Relaxed structures: F-43m NiMnSb(100) on I4/mmm SnF4(001)

1 cell of NiMnSb(100) on 1 of SnF4(001), with [01-1] along [100]; the film is strained by −2.0% and −2.0% in the plane and +2.2% along its normal. The learned potential PET-MAD placed the film on the substrate, for up to three pairs of terminations. DFT then relaxed up to 6 Å on each side of the interface, with the rest of the substrate held and the rest of the film rigid, and the same atoms of each slab alone.

The interface (20 F, 4 Mn, 4 Ni, 4 Sb and 5 Sn atoms), relaxed in r2SCAN+rVV10:
37
Lattice="4.0647 0 0 0 4.0647 0 0 0 46.08" pbc="T T F"
F 4.053 0 7.05
F 4.063 2.03 8.912
F 2.028 4.061 8.913
Sn 4.061 4.061 8.928
F 4.061 0.003 10.818
F 2.03 2.034 10.951
F 2.032 0 12.842
F 0 2.032 12.842
Sn 2.032 2.032 12.842
F 0 0 14.745
F 2.032 2.032 14.742
Sn 0 0 16.645
F 2.032 0 16.645
F 0 2.032 16.645
F 0 0 18.545
F 2.032 2.032 18.548
F 2.032 0 20.448
F 0 2.032 20.448
Sn 2.032 2.032 20.448
F 0.019 0.012 22.277
F 2.042 2.039 22.356
Sn 0.039 0.025 24.19
F 2.072 0.018 24.422
F 0.027 2.058 24.426
F 0.017 0.015 26.227
Mn 0.033 0.028 28.238
Sb 2.065 2.059 28.401
Ni 0.034 2.061 29.877
Mn 2.067 2.062 31.331
Sb 0.035 0.029 31.36
Ni 2.068 0.03 32.846
Mn 0.037 0.03 34.328
Sb 2.069 2.062 34.328
Ni 0.037 2.062 35.827
Sb 0.037 0.03 37.327
Mn 2.069 2.062 37.327
Ni 2.069 0.03 38.826

The strained slab of F-43m NiMnSb(100) alone (4 Mn, 4 Ni and 4 Sb atoms), relaxed in r2SCAN+rVV10:
12
Lattice="4.0647 0 0 0 4.0647 0 0 0 24" pbc="T T F"
Sb 2.117 2.098 6.704
Mn 0.085 0.066 6.842
Ni 0.084 2.098 8.281
Mn 2.117 2.098 9.711
Sb 0.084 0.066 9.794
Ni 2.117 0.066 11.258
Mn 0.084 0.065 12.75
Sb 2.117 2.098 12.75
Ni 0.084 2.098 14.249
Sb 0.084 0.065 15.748
Mn 2.117 2.098 15.748
Ni 2.117 0.065 17.247

The interface (20 F, 4 Mn, 4 Ni, 4 Sb and 5 Sn atoms), relaxed in r2SCAN+rVV10:
37
Lattice="4.0647 0 0 0 4.0647 0 0 0 44.8" pbc="T T F"
F 4.053 0 7.069
F 4.063 2.03 8.931
F 2.028 4.061 8.932
Sn 4.061 4.061 8.946
F 4.061 0.003 10.837
F 2.03 2.034 10.97
F 2.032 0 12.861
F 0 2.032 12.861
Sn 2.032 2.032 12.861
F 0 0 14.764
F 2.032 2.032 14.761
Sn 0 0 16.664
F 2.032 0 16.664
F 0 2.032 16.664
F 0 0 18.564
F 2.032 2.032 18.567
F 2.032 0 20.467
F 0 2.032 20.467
Sn 2.032 2.032 20.467
F 2.141 2.013 22.361
F 0.228 4.027 22.704
Sn 2.901 3.982 24.148
F 2.947 1.943 24.852
F 0.561 3.99 25.427
F 2.608 3.705 27.103
Ni 0.579 3.676 27.338
Sb 0.604 1.661 29.043
Mn 2.632 3.686 29.131
Ni 2.643 1.652 30.555
Mn 0.618 1.648 32.017
Sb 2.655 3.682 32.077
Ni 0.624 3.679 33.541
Sb 0.624 1.647 35.04
Mn 2.657 3.679 35.04
Ni 2.657 1.647 36.539
Mn 0.624 1.647 38.038
Sb 2.657 3.679 38.038

The strained slab of F-43m NiMnSb(100) alone (4 Mn, 4 Ni and 4 Sb atoms), relaxed in r2SCAN+rVV10:
12
Lattice="4.0647 0 0 0 4.0647 0 0 0 24" pbc="T T F"
Ni 1.208 3.339 6.875
Sb 1.208 1.306 8.217
Mn 3.24 3.339 8.293
Ni 3.24 1.306 9.749
Mn 1.208 1.306 11.228
Sb 3.24 3.339 11.272
Ni 1.208 3.339 12.75
Sb 1.208 1.306 14.249
Mn 3.24 3.339 14.249
Ni 3.24 1.306 15.748
Mn 1.208 1.306 17.247
Sb 3.24 3.339 17.247
